Relaxed structures: F-43m ZnTe(110) on P41212 SiO2(100)

4 cells of ZnTe(110) on 3 of SiO2(100), with [1-10] along [011]; the film is strained by −0.3% and −2.4% in the plane and +1.0% along its normal. The learned potential PET-MAD placed the film on the substrate, for up to three pairs of terminations. DFT then relaxed up to 6 Å on each side of the interface, with the rest of the substrate held and the rest of the film rigid, and the same atoms of each slab alone.

The strained slab of F-43m ZnTe(110) alone (36 Te and 36 Zn atoms), relaxed in r2SCAN+rVV10:
72
Lattice="4.9536 6.8552 0 -9.9073 6.8552 0 0 0 32" pbc="T T F"
Te 0.238 3.875 7.108
Te -4.717 7.306 7.109
Te 2.716 7.304 7.109
Te -2.24 10.732 7.108
Zn -2.002 2.883 7.861
Zn -6.955 6.311 7.861
Zn 0.478 6.31 7.862
Zn -4.479 9.739 7.861
Zn 1.303 3.165 9.401
Zn -3.652 6.595 9.402
Zn 3.779 6.592 9.402
Zn -1.175 10.022 9.399
Te -3.629 3.981 9.525
Te -8.582 7.406 9.525
Te -1.151 7.407 9.526
Te -6.104 10.834 9.528
Te 0.106 3.965 11.637
Te -4.848 7.395 11.638
Te 2.583 7.393 11.637
Te -2.37 10.822 11.636
Zn -2.385 3.148 11.687
Zn -7.338 6.576 11.687
Zn 0.092 6.575 11.687
Zn -4.858 10.004 11.688
Zn 1.314 3.155 13.827
Te -3.629 3.978 13.827
Zn -3.639 6.583 13.827
Zn 3.791 6.582 13.827
Te -8.582 7.405 13.827
Te -1.152 7.405 13.827
Zn -1.163 10.01 13.827
Te -6.106 10.833 13.827
Zn -2.401 3.155 16
Te 0.087 3.978 16
Zn -7.355 6.582 16
Zn 0.076 6.582 16
Te -4.867 7.405 16
Te 2.563 7.405 16
Zn -4.878 10.01 16
Te -2.39 10.833 16
Zn 1.314 3.155 18.174
Te -3.629 3.978 18.174
Zn -3.639 6.583 18.174
Zn 3.791 6.582 18.174
Te -8.582 7.405 18.174
Te -1.152 7.405 18.174
Zn -1.163 10.01 18.174
Te -6.106 10.833 18.174
Zn -2.394 3.148 20.315
Zn -7.348 6.575 20.315
Zn 0.083 6.575 20.315
Zn -4.871 10.003 20.315
Te 0.099 3.966 20.362
Te -4.854 7.393 20.362
Te 2.576 7.393 20.362
Te -2.378 10.821 20.362
Te -3.641 3.98 22.476
Te -8.595 7.408 22.476
Te -1.164 7.408 22.476
Te -6.118 10.836 22.476
Zn 1.288 3.166 22.603
Zn -3.666 6.593 22.603
Zn 3.765 6.593 22.603
Zn -1.189 10.021 22.603
Zn -2.017 2.882 24.14
Zn -6.971 6.309 24.14
Zn 0.46 6.309 24.14
Zn -4.494 9.737 24.14
Te 0.22 3.874 24.892
Te -4.733 7.301 24.892
Te 2.697 7.301 24.892
Te -2.257 10.729 24.892

The interface (96 O, 48 Si, 36 Te and 36 Zn atoms), relaxed in r2SCAN+rVV10:
216
Lattice="4.9536 6.8552 0 -9.9073 6.8552 0 0 0 53.76" pbc="T T F"
O -6.232 7.179 7.29
O -1.278 7.179 7.29
O 3.676 7.179 7.29
Si -5.951 7.031 8.767
Si -0.997 7.031 8.767
Si 3.956 7.031 8.767
O -9.335 6.581 9.237
O -4.381 6.581 9.237
O 0.573 6.581 9.237
O -6.78 5.717 9.549
O -1.826 5.717 9.549
O 3.128 5.717 9.549
O -1.304 1.395 9.837
Si -3.35 5.606 9.842
Si 1.604 5.606 9.842
O -6.258 8.251 9.837
O -1.305 8.251 9.837
Si -3.35 12.461 9.842
O -3.793 4.533 10.89
O 1.16 4.533 10.89
O -3.793 11.389 10.89
Si -1.573 1.703 11.375
Si -6.527 8.559 11.375
Si -1.573 8.559 11.375
O -8.092 8.934 11.61
O -3.138 8.934 11.61
O 1.815 8.934 11.61
O -0.68 2.967 11.855
O -5.633 9.822 11.855
O -0.68 9.822 11.855
Si -4.078 3.332 11.966
Si 0.876 3.332 11.966
Si -4.078 10.187 11.966
O -6.164 7.269 12.289
O -1.21 7.269 12.289
O 3.744 7.269 12.289
O -3.779 3.877 13.44
O 1.174 3.877 13.44
O -3.779 10.733 13.44
Si -5.918 6.855 13.835
Si -0.964 6.855 13.835
Si 3.989 6.855 13.835
O -4.385 6.405 14.046
O 0.569 6.405 14.046
O -4.385 13.261 14.046
O -6.862 5.591 14.174
O -1.908 5.591 14.174
O 3.046 5.591 14.174
Si -3.441 5.141 14.384
Si 1.512 5.141 14.384
Si -3.441 11.997 14.384
O -1.303 1.264 14.779
O -6.256 8.119 14.779
O -1.303 8.119 14.779
O -3.651 4.691 15.917
O 1.302 4.691 15.917
O -3.651 11.547 15.917
Si -1.512 1.714 16.312
Si -6.466 8.569 16.312
Si -1.513 8.569 16.312
O -3.046 2.164 16.522
O -7.999 9.019 16.522
O -3.046 9.019 16.522
O -0.569 2.978 16.65
O -5.523 9.833 16.65
O -0.569 9.833 16.65
Si -3.989 3.428 16.86
Si 0.964 3.428 16.86
Si -3.989 10.283 16.86
O -6.128 7.305 17.256
O -1.174 7.305 17.256
O 3.779 7.305 17.256
O -3.779 3.877 18.394
O 1.174 3.877 18.394
O -3.779 10.733 18.394
Si -5.918 6.855 18.789
Si -0.964 6.855 18.789
Si 3.989 6.855 18.789
O -4.385 6.405 18.999
O 0.569 6.405 18.999
O -4.385 13.261 18.999
O -6.862 5.591 19.127
O -1.908 5.591 19.127
O 3.046 5.591 19.127
Si -3.441 5.141 19.337
Si 1.512 5.141 19.337
Si -3.441 11.997 19.337
O -1.303 1.264 19.733
O -6.256 8.119 19.733
O -1.303 8.119 19.733
O -3.651 4.691 20.871
O 1.302 4.691 20.871
O -3.651 11.547 20.871
Si -1.512 1.714 21.266
Si -6.466 8.569 21.266
Si -1.513 8.569 21.266
O -3.046 2.164 21.476
O -7.999 9.019 21.476
O -3.046 9.019 21.476
O -0.569 2.978 21.604
O -5.523 9.833 21.604
O -0.569 9.833 21.604
Si -3.989 3.428 21.814
Si 0.964 3.428 21.814
Si -3.989 10.283 21.814
O -6.162 7.389 22.29
O -1.088 7.376 22.291
O 3.709 7.369 22.294
O -3.714 10.744 23.334
O -3.719 3.776 23.358
O 1.15 3.835 23.357
O -4.138 6.323 23.412
O -9.209 6.461 23.661
Si 4.061 6.74 23.727
Si -5.661 6.759 23.673
Si -0.853 6.769 23.778
O -1.71 5.398 23.897
O 3.183 5.395 23.904
O -6.691 5.55 23.968
O 0.706 6.366 24.039
Si -3.288 5.138 24.101
Si -3.311 12.092 24.131
Si 1.644 5.06 24.276
O -1.372 7.782 24.915
O -5.58 7.742 24.951
O 3.678 7.659 25.004
O -3.7 5.055 25.658
O -3.633 11.877 25.687
O 1.582 4.529 25.81
O -2.875 2.636 25.941
O -7.705 8.721 25.97
O -0.497 9.979 25.981
Si -1.547 1.811 26.224
Si -6.11 8.564 26.217
Si -1.503 8.732 26.232
O -3.007 9.363 26.234
O -5.497 10.063 26.238
O -0.237 2.737 26.365
Si -4.011 3.682 26.486
Si 1.329 3.11 26.558
Si -3.995 10.593 26.579
O -3.993 3.897 28.047
O 1.744 3.208 28.117
O -3.978 11.143 28.094
Te -5.154 7.584 28.427
Zn -1.299 7.665 28.355
Te 3.067 7.662 28.566
Te -0.592 5.029 28.856
Zn -5.233 5 28.956
Zn 2.015 5.038 28.996
Zn 0.198 2.441 29.212
Te -2.594 10.596 29.421
Zn -6.04 8.687 30.738
Zn 1.518 8.893 30.887
Te -6.231 11.313 30.964
Te -8.542 7.959 31.106
Te -0.989 8.093 31.051
Zn -3.746 12.206 31.116
Te -3.719 4.625 31.16
Zn -1.259 5.5 31.289
Te -4.861 8.025 33.104
Zn 2.588 5.336 33.199
Te 2.59 7.959 33.152
Zn -2.377 8.855 33.234
Zn 0.104 1.926 33.253
Te 0.093 4.533 33.274
Zn -4.901 5.42 33.307
Te -2.429 11.456 33.28
Te -3.618 4.565 35.403
Zn -1.13 5.387 35.403
Te -8.572 7.992 35.403
Te -1.141 7.992 35.403
Zn -6.084 8.815 35.403
Zn 1.346 8.815 35.403
Te -6.095 11.42 35.403
Zn -3.607 12.243 35.403
Zn 0.108 1.96 37.577
Te 0.097 4.565 37.576
Zn -4.846 5.387 37.577
Zn 2.585 5.387 37.577
Te -4.856 7.992 37.576
Te 2.574 7.992 37.576
Zn -2.369 8.815 37.577
Te -2.38 11.42 37.576
Te -3.618 4.565 39.75
Te -8.572 7.992 39.75
Te -1.141 7.992 39.75
Te -6.095 11.42 39.75
Zn -1.13 5.387 39.75
Zn -6.084 8.815 39.75
Zn 1.346 8.815 39.75
Zn -3.607 12.243 39.75
Zn 0.101 1.967 41.891
Te 0.085 4.577 41.938
Zn -4.853 5.395 41.891
Zn 2.578 5.395 41.891
Te -4.869 8.004 41.938
Te 2.561 8.004 41.938
Zn -2.376 8.822 41.891
Te -2.392 11.432 41.938
Te -3.606 4.562 44.052
Te -8.559 7.989 44.052
Te -1.129 7.989 44.052
Te -6.082 11.417 44.052
Zn -1.104 5.376 44.179
Zn -6.058 8.804 44.179
Zn 1.373 8.804 44.179
Zn -3.581 12.232 44.179
Zn -0.276 2.233 45.716
Zn -5.23 5.66 45.716
Zn 2.201 5.66 45.716
Zn -2.753 9.088 45.716
Te -0.037 4.668 46.468
Te -4.99 8.096 46.468
Te 2.44 8.096 46.468
Te -2.513 11.524 46.468
